Relaxed structures: amorphous Ca34Si28B22Al16 oxide

A learned potential made each cell by melting and quenching, and DFT then relaxed it at 0 K.

A cell of the glass, with its volume free (Al7B9Ca14O60Si11), relaxed in r2SCAN+rVV10:
101
Lattice="10.8784 0 0 0 10.8784 0 0 0 10.8784" pbc="T T T"
O 8.868 0.31 0.022
O 2.228 8.279 0.142
O 6.136 0.528 0.298
Al 10.59 0.395 0.359
Ca 4.134 1.829 0.362
O 10.81 2.108 0.615
O 4.657 4.105 0.736
Al 6.328 4.707 0.845
O 2.693 6.043 0.817
Si 7.598 0.795 0.905
O 5.941 6.417 0.94
O 3.181 10.693 0.956
O 9.463 4.984 1.081
B 2.889 7.438 1.083
O 7.605 2.375 1.306
O 2.333 3.419 1.34
Si 3.341 4.665 1.485
Ca 5.271 9.707 1.811
O 0.094 10.351 1.848
Al 0.796 2.83 1.911
B 10.451 5.369 1.874
O 3.619 7.878 2.1
O 0.019 6.593 2.249
O 7.72 10.873 2.379
O 5.038 1.82 2.522
O 6.757 4.384 2.545
Ca 9.367 8.277 2.747
B 0.858 0.015 2.809
O 0.097 4.229 2.76
Al 6.641 2.64 2.892
O 1.066 1.431 3.006
O 7.134 8.29 3.035
O 3.668 5.011 3.054
Ca 5.864 6.405 3.264
Ca 8.779 4.276 3.682
B 4.651 2.013 3.837
O 1.541 10.24 3.827
Si 8.196 0.424 3.907
O 8.101 2.048 3.9
Ca 3.022 8.462 4.173
Ca 0.621 5.825 4.347
O 4.919 9.462 4.258
O 9.634 10.615 4.253
O 3.543 1.501 4.429
B 3.555 5.281 4.43
O 9.21 6.656 4.456
Al 6.562 8.964 4.529
Al 1.938 0.965 4.588
O 5.666 2.566 4.573
O 4.2 6.344 4.918
O 7.179 10.591 4.966
O 2.678 4.458 5.15
O 7.348 5.052 5.244
O 1.342 7.568 5.384
Si 8.032 6.474 5.584
O 6.856 7.613 5.631
Ca 5.036 0.275 5.836
O 0.77 1.218 5.819
Al 10.5 10.812 5.77
O 10.736 4.993 6.296
O 9.326 2.97 6.651
Ca 6.758 3.196 6.68
O 2.942 10.705 6.722
Si 2.841 4.155 6.799
Si 1.047 8.161 6.826
O 0.199 9.506 6.753
O 9.212 0.385 6.933
O 4.049 3.071 6.955
O 8.721 6.56 7.083
O 1.48 3.363 7.294
Ca 5.116 6.771 7.313
Si 10.722 3.594 7.374
O 4.99 9.204 7.411
Si 10.131 5.964 7.497
O 3.089 5.5 7.574
B 8.6 10.36 7.615
O 2.461 8.288 7.66
Si 3.475 9.576 7.746
O 5.414 1.372 7.787
B 9.127 2.146 7.837
O 6.338 4.915 7.945
O 0.314 7.118 7.891
B 4.321 2.15 8.022
Ca 1.584 1.093 8.166
O 7.962 9.527 8.254
O 7.996 2.098 8.502
O 10.445 2.228 8.451
O 10.228 4.746 8.594
O 3.47 2.06 9.069
B 6.801 5.313 9.131
Ca 6.095 10.401 9.175
Ca 2.316 6.518 9.35
O 3.331 10.067 9.304
O 6.913 6.691 9.384
O 4.406 6.981 9.597
O 7.098 4.44 10.184
O 0.983 10.591 10.184
Ca 9.088 3.306 10.41
Si 5.763 7.285 10.422
Si 2.41 9.914 10.68
O 5.93 8.825 10.756

A cell of the glass, with its volume free (Al7B9Ca14O62Si12), relaxed in r2SCAN+rVV10:
104
Lattice="10.8388 0 0 0 10.8388 0 0 0 10.8388" pbc="T T T"
O 1.623 4.99 0.017
B 4.347 1.702 0.107
Si 3.118 8.876 0.352
B 0.474 4.543 0.531
Ca 8.565 9.652 0.451
Ca 3.7 5.757 0.585
Ca 8.801 3.241 0.913
O 5.637 7.09 0.919
O 10.684 10.185 1.077
O 2.345 7.753 1.234
O 9.118 7.211 1.266
O 4.504 9.176 1.277
B 5.684 8.355 1.355
O 8.132 0.915 1.486
O 4.301 1.936 1.481
O 0.137 3.657 1.478
O 6.754 8.935 1.986
Ca 5.849 0.206 2.148
Ca 0.244 7.899 2.278
Si 0.59 10.835 2.33
O 1.674 1.232 2.379
O 7.914 4.749 2.36
O 4.431 4.712 2.457
Al 4.648 3.022 2.744
Si 8.651 1.05 3.006
Ca 7.65 7.005 2.986
O 6.264 2.652 3.237
O 1.322 9.681 3.204
O 10.212 0.67 3.279
Ca 3.247 8.448 3.298
O 8.739 2.637 3.375
B 4.953 5.552 3.44
Si 7.414 3.788 3.569
Ca 0.263 2.92 3.685
Al 2.756 0.934 3.76
O 4.426 6.692 3.803
O 4.171 10.717 3.794
O 7.682 0.113 3.944
O 9.324 8.797 3.873
O 3.573 2.556 4.101
O 6.13 5.101 4.088
O 1.38 7.093 4.125
O 2.032 4.47 4.396
O 10.44 5.08 4.517
Si 8.33 9.673 4.78
Si 1.054 5.735 4.921
O 1.72 0.711 5.106
B 4.349 10.208 5.144
O 7.789 4.009 5.221
Si 3.121 3.645 5.295
O 7.081 8.719 5.305
O 4.22 8.91 5.315
Ca 0.517 9.554 5.358
O 8.44 6.574 5.502
Al 9.174 5.019 5.702
O 4.318 4.587 5.824
Al 6.125 4.698 5.959
O 4.507 0.306 6.136
O 0.047 2.577 6.069
Ca 3.589 6.964 6.123
O 9.091 10.319 6.066
Si 7.326 7.424 6.271
O 1.356 5.856 6.483
O 2.595 2.947 6.622
O 6.072 6.447 6.62
Al 1.533 1.457 6.67
O 2.01 8.597 6.804
O 9.621 4.559 7.334
B 3.992 0.116 7.423
O 6.253 3.598 7.356
O 10.575 8.212 7.391
Si 10.253 3.041 7.478
Al 9.484 0.308 7.568
O 0.36 0.462 7.605
O 7.888 7.917 7.729
B 1.131 8.15 7.666
O 2.846 0.712 7.77
O 8.936 2.04 7.796
Al 7.273 2.57 8.319
Ca 4.112 3.784 8.328
O 4.722 10.203 8.341
Si 9.297 8.44 8.376
O 3.331 6.101 8.463
O 6.784 0.944 8.579
Ca 0.784 5.323 8.624
O 0.473 3.04 8.692
O 1.499 7.585 8.904
O 9.17 9.968 8.859
B 2.845 7.21 9.039
Ca 5.926 7.327 9.395
Si 5.884 10.711 9.367
Ca 1.634 1.048 9.675
O 9.552 7.498 9.658
O 7.428 3.493 9.856
O 5.482 4.964 9.889
O 3.671 7.923 9.897
O 3.63 2.355 10.032
B 6.793 4.718 9.996
O 6.624 9.418 9.973
O 7.635 5.854 10.206
O 5.287 0.694 10.677
O 10.087 5.097 10.664
Si 9.088 6.375 10.743
O 2.485 10.237 10.783

A cell of the glass, with its volume free (Al6B10Ca14O62Si12), relaxed in r2SCAN+rVV10:
104
Lattice="10.9304 0 0 0 10.9304 0 0 0 10.9304" pbc="T T T"
O 9.973 7.572 0.058
O 7.282 7.369 0.218
O 10.408 10.52 0.224
Al 6.254 3.575 0.375
Si 9.259 3.335 0.503
Ca 1.096 8.89 0.514
O 7.767 2.777 0.739
O 2.851 3.405 0.817
B 1.98 6.276 0.858
O 0.752 5.621 1.057
Si 2.833 0.188 1.224
O 4.404 0.79 1.224
Al 8.618 7.58 1.329
O 8.393 9.318 1.525
O 1.764 1.351 1.62
Si 9.605 10.409 1.632
B 2.253 2.667 1.947
O 2.764 6.588 1.875
O 5.542 3.24 1.967
O 9.878 3.543 1.992
O 2.737 9.732 1.997
O 8.95 0.746 2.287
O 9.492 6.181 2.338
Si 4.833 1.844 2.475
Al 0.106 4.782 2.527
O 10.777 9.572 2.461
O 1.449 3.6 2.686
Ca 3.74 4.724 2.824
O 7.509 7.05 2.84
O 3.392 2.378 2.991
Ca 7.98 2.61 3.146
B 8.327 5.926 3.057
O 5.277 6.295 3.32
B 6.173 7.286 3.3
Ca 3.612 8.17 3.356
O 5.82 1.139 3.517
Ca 7.416 10.319 3.479
B 10.528 8.84 3.625
O 5.936 8.557 3.741
O 8.022 4.901 3.828
O 0.671 8.005 3.897
O 0.457 5.434 4.211
O 9.405 8.947 4.337
Ca 1.352 2.698 4.726
Si 0.974 6.804 4.934
O 8.393 0.636 5.035
O 3.556 4.244 5.086
O 2.552 7.082 5.243
O 9.964 2.807 5.326
O 2.8 0.988 5.397
Ca 5.986 4.913 5.413
O 7.301 2.927 5.59
B 2.063 0.014 5.719
Ca 9.473 5.041 5.659
Si 8.626 2.024 5.831
O 1.173 10.074 5.884
Ca 5.17 1.359 6.013
O 5.022 6.881 6.035
Ca 6.573 8.394 6.165
Ca 9.861 10.089 6.229
O 0.161 6.831 6.35
O 7.657 6.241 6.447
O 4.933 10.048 6.404
Si 3.055 4.119 6.634
Si 3.56 6.993 6.613
O 1.534 3.59 6.763
O 4.155 3.099 7.3
O 8.979 1.431 7.372
O 3.099 5.621 7.351
O 7.876 9.869 7.357
B 0.126 7.605 7.546
O 3.402 8.303 7.544
O 9.006 4.521 7.813
Si 7.636 5.376 7.839
O 10.036 8.398 7.796
Si 4.227 9.709 7.826
O 6.237 4.569 7.901
Si 7.783 0.427 7.983
O 6.367 1.118 7.965
O 3.09 0.01 8.135
Ca 10.88 3.409 8.35
O 1.188 7.528 8.442
O 0.531 0.63 8.825
Al 4.972 3.701 8.751
O 7.541 6.469 9.078
O 5.215 9.586 9.079
Si 2.108 0.672 9.248
B 1.395 6.544 9.344
O 0.557 5.461 9.359
Ca 8.427 8.631 9.364
O 8.387 0.188 9.525
O 2.408 2.21 9.671
O 3.569 4.293 9.691
Al 10.056 0.738 9.908
O 5.53 2.651 10.045
Ca 5.835 0.476 10.131
O 10.098 2.403 10.395
B 2.968 3.309 10.376
B 7.008 6.285 10.379
O 2.108 6.888 10.513
O 2.414 10.686 10.599
O 9.166 4.786 10.739
Al 10.426 5.911 10.709
O 6.318 5.212 10.79

A cell of the glass, with its volume free (Al7B9Ca14O60Si11), relaxed in r2SCAN+rVV10:
101
Lattice="10.8578 0 0 0 10.8578 0 0 0 10.8578" pbc="T T T"
Si 4.991 3.428 0.033
Ca 8.423 2.203 0.093
O 9.362 4.285 0.23
Al 1.46 7.271 0.183
B 2.771 9.886 0.444
O 7.164 0.197 0.453
O 4.985 5.007 0.459
O 2.554 5.991 0.692
Si 4.133 6.379 0.834
O 2.236 8.703 0.774
O 10.169 9.132 0.845
O 3.955 10.322 0.94
Ca 3.025 1.677 1.177
O 7.577 6.073 1.28
O 0.105 6.902 1.264
O 1.032 2.956 1.38
O 5.118 2.624 1.451
Si 8.586 4.803 1.53
B 10.089 7.939 1.503
O 6.527 8.823 1.613
O 9.876 1.554 1.839
B 0.316 1.916 1.803
O 7.669 3.469 1.812
Si 6.818 10.409 1.879
Al 7.469 7.494 2.269
O 4.299 6.853 2.424
O 1.185 0.876 2.517
Ca 0.964 5.018 2.492
O 9.186 7.896 2.571
Al 6.168 3.309 2.69
O 9.493 4.962 2.873
Ca 10.107 10.239 2.911
O 5.689 0.098 2.979
Ca 4.263 9.134 3.027
O 7.936 10.609 3.11
O 5.896 4.823 3.346
O 3.061 4.606 3.672
Ca 8.98 2.896 3.819
Al 4.529 5.696 3.776
O 6.8 2.216 3.862
O 7.022 7.255 3.925
Si 1.372 1.481 4.066
Si 6.896 0.655 4.191
O 2.937 1.972 4.159
O 0.372 2.704 4.293
O 0.465 6.272 4.717
Ca 8.989 6.353 4.689
O 0.485 8.691 4.667
Si 3.226 3.462 4.834
O 2.759 9.393 4.767
B 1.468 9.691 4.818
O 0.946 0.128 4.896
B 6.584 8.044 4.976
O 5.346 8.55 4.977
O 8.496 0.89 5.121
B 0.779 7.432 5.301
O 5.989 0.37 5.54
O 4.739 3.599 5.459
O 4.529 5.981 5.61
O 8.663 4.239 5.673
O 7.535 8.218 5.98
O 2.318 3.671 6.121
Ca 0.24 4.214 6.112
B 4.815 4.783 6.237
Ca 3.758 8.334 6.509
O 1.297 7.559 6.589
Si 8.788 1.05 6.702
O 10.144 1.892 6.989
B 8.641 4.729 6.972
Si 6.003 0.765 7.106
O 9.688 5.57 7.283
O 7.398 1.759 7.352
Al 7.637 9.173 7.429
O 8.814 10.495 7.47
O 5.101 4.605 7.571
O 5.051 1.889 7.737
O 7.706 4.393 7.933
O 6.187 10.211 7.869
Al 6.307 3.289 8.048
Ca 3.06 3.065 8.13
Al 0.44 7.963 8.077
O 1.64 1.132 8.198
O 9.521 8.173 8.158
O 3.407 9.797 8.345
Si 0.199 1.976 8.394
O 0.715 3.491 8.416
O 0.741 9.627 8.533
Si 2.062 10.512 8.822
O 7.33 8.179 8.897
B 8.605 7.561 8.999
O 1 6.995 9.393
Ca 10.45 5.162 9.452
O 10.124 1.415 9.566
Ca 9.709 10.107 9.769
O 6.282 3.324 9.87
Ca 6.683 5.909 9.91
O 8.815 6.62 9.871
Ca 5.459 9.459 10.063
O 3.63 2.916 10.249
O 2.095 10.807 10.456
O 4.798 7.384 10.618

A cell of the glass, with its volume free (Al6B8Ca14O59Si12), relaxed in r2SCAN+rVV10:
99
Lattice="10.8678 0 0 0 10.8678 0 0 0 10.8678" pbc="T T T"
Al 7.729 4.126 0.015
O 3.724 10.12 0.105
B 3.936 4.284 0.221
O 6.106 9.196 0.457
O 8.825 7.853 0.578
Ca 2.819 1.279 0.662
O 0.418 5.465 0.882
Ca 7.891 10.447 1.003
O 2.88 4.117 1.056
O 0.905 8.129 1.207
Ca 5.775 6.826 1.256
Si 4.779 9.698 1.272
O 6.949 3.592 1.468
Si 0.584 6.716 1.914
B 9.267 7.988 1.89
Ca 0.272 10.281 1.949
O 5.282 0.249 2.062
O 4.269 8.438 2.151
O 8.356 1.374 2.377
O 3.962 2.206 2.536
O 9.162 9.199 2.478
O 2.413 10.79 2.489
O 9.912 6.948 2.56
B 5.086 1.479 2.684
Si 7.438 2.713 2.719
Al 3.339 3.882 2.709
O 0.117 1.548 3.038
O 1.572 6.294 3.085
O 6.977 7.053 3.086
O 4.531 5.067 3.18
O 6.11 2.01 3.471
O 8.503 3.469 3.666
O 1.935 3.593 3.688
Al 9.428 1.97 3.856
B 6.195 7.824 3.883
Ca 3.032 7.707 3.962
Si 1.047 2.343 4.117
O 6.51 9.095 4.145
Si 2.365 10.632 4.052
O 1.197 9.488 4.303
Si 5.208 5.471 4.604
O 5.161 7.136 4.646
Ca 8.669 8.117 4.599
O 1.922 1.155 4.834
Ca 0.429 5.29 4.814
O 6.602 4.863 4.987
O 3.629 10.381 5.025
O 10.781 2.895 5.119
O 8.635 1.145 5.203
B 0.668 8.685 5.387
Ca 6.39 10.8 5.382
O 9.357 6.145 5.619
O 1.305 7.519 5.623
O 4.057 5.028 5.721
Al 8.002 5.089 6.004
O 10.384 9.037 6.023
Al 3.195 0.824 6.333
O 2.984 2.636 6.495
Si 8.624 1.95 6.657
O 8.444 3.541 6.694
O 7.496 8.937 6.704
Si 3.899 3.889 6.859
O 0.959 4.98 7.038
O 4.784 0.595 7.061
O 7.332 1.147 7.299
O 7.25 6.171 7.274
O 1.824 0.496 7.428
Ca 0.709 2.638 7.363
O 5.345 3.401 7.394
Ca 10.66 7.052 7.377
O 9.841 1.424 7.563
Si 7.119 7.74 7.713
Al 5.822 1.769 7.814
Ca 9.227 10.165 7.807
O 3.302 4.675 8.196
B 1.772 10.238 8.205
Si 1.773 5.255 8.406
O 2.827 9.459 8.413
O 5.737 7.826 8.526
Ca 5.594 5.467 8.778
O 8.395 7.931 8.848
O 0.506 9.896 8.825
O 1.676 6.743 8.914
Ca 4.934 9.892 9.023
O 5.601 1.327 9.533
O 0.954 4.205 9.463
O 9.95 6.116 9.619
O 6.595 3.449 9.738
B 5.56 2.605 10.036
B 10.863 10.601 10.007
Si 8.638 6.949 10.129
O 9.541 10.499 10.234
Ca 2.205 8.408 10.307
Si 10.644 4.826 10.434
O 7.453 5.881 10.482
O 4.366 3.002 10.582
O 9.429 3.823 10.72
O 0.937 0.284 10.807
O 4.552 5.431 10.778

A cell of the glass, with its volume free (Al7B9Ca14O60Si11), relaxed in r2SCAN+rVV10:
101
Lattice="10.8943 0 0 0 10.8943 0 0 0 10.8943" pbc="T T T"
O 9.898 6.191 0.097
B 8.614 6.789 0.061
Si 2.633 1.694 0.159
O 5.119 9.819 0.432
Si 7.418 2.128 0.462
O 4.809 5.148 0.635
O 6.463 3.453 0.651
Ca 5.59 7.536 0.703
O 8.88 2.713 0.783
O 7.58 6.362 0.774
O 1.939 6.113 0.854
Ca 2.844 9.686 1.06
B 5.347 3.994 1.227
O 9.587 10.579 1.348
O 6.945 0.929 1.433
O 0.749 8.775 1.413
O 2.992 1.214 1.714
O 7.16 8.971 1.798
Al 6.065 10.358 1.787
Ca 0.152 6.69 2.005
Si 10.476 9.562 2.17
O 10.48 4.335 2.255
Ca 8.104 4.608 2.256
O 4.837 3.596 2.413
O 2.162 3.655 2.43
Ca 3.407 5.646 2.522
Ca 9.628 1.512 2.757
Al 3.465 2.525 2.769
O 4.457 7.68 2.81
O 9.627 8.357 3.004
Al 7.849 8.106 3.108
Si 0.795 3.926 3.231
O 5.209 10.253 3.325
O 0.28 10.516 3.363
O 7.505 6.396 3.549
O 2.71 9.452 3.485
O 7.972 2.912 3.619
Si 4.281 8.991 3.74
O 1.206 5.4 3.947
B 7.487 1.818 4.22
O 0.434 2.714 4.241
O 8.163 0.631 4.302
Si 1.449 9.994 4.384
O 3.621 2.517 4.484
O 7.436 8.547 4.829
O 6.22 1.804 4.851
O 1.97 0.406 5.193
Al 7.006 6.819 5.189
O 0.891 8.881 5.365
O 4.479 8.859 5.365
Si 4.811 2.208 5.507
Si 1.194 5.554 5.608
Ca 9.652 8.359 5.557
O 5.381 6.692 5.81
Ca 6.65 10.54 5.755
O 10.59 6.151 5.927
Al 0.955 2.467 5.96
O 2.393 6.495 6.022
O 4.42 0.736 6.201
O 1.318 4.139 6.322
B 4.689 7.813 6.277
O 8.164 6.383 6.4
Si 2.846 0.542 6.589
O 4.969 3.408 6.564
O 9.286 3.867 6.572
O 10.645 1.399 6.723
B 9.401 0.905 6.761
O 9.213 10.381 6.813
O 8.28 1.687 6.913
Si 9.395 5.476 6.896
B 8.218 3.09 6.999
O 2.212 1.916 7.147
Ca 3.978 5.388 7.214
Ca 1.824 8.2 7.346
O 7.163 3.703 7.523
O 4.253 7.892 7.541
O 2.56 10.271 7.637
O 10.13 8.423 7.841
B 5.804 3.291 7.868
B 9.78 9.747 7.983
O 5.702 1.907 8.28
O 9.837 5.676 8.42
O 6.53 10.582 8.559
O 5.233 4.263 8.742
B 6.547 1.016 8.849
Ca 0.973 0.812 8.887
Ca 4.38 9.792 9.143
O 9.978 10.482 9.075
Al 10.191 7.189 9.282
O 2.951 5.511 9.39
O 1.067 7.334 9.432
O 7.439 1.474 9.859
Al 4.122 4.375 10.033
O 8.664 7.87 10.062
O 2.757 0.299 10.216
Si 2.337 6.751 10.301
O 3.437 7.931 10.476
Ca 8.211 10.093 10.52
O 1.128 2.233 10.706
O 3.7 2.849 10.694
Ca 10.612 3.944 10.837
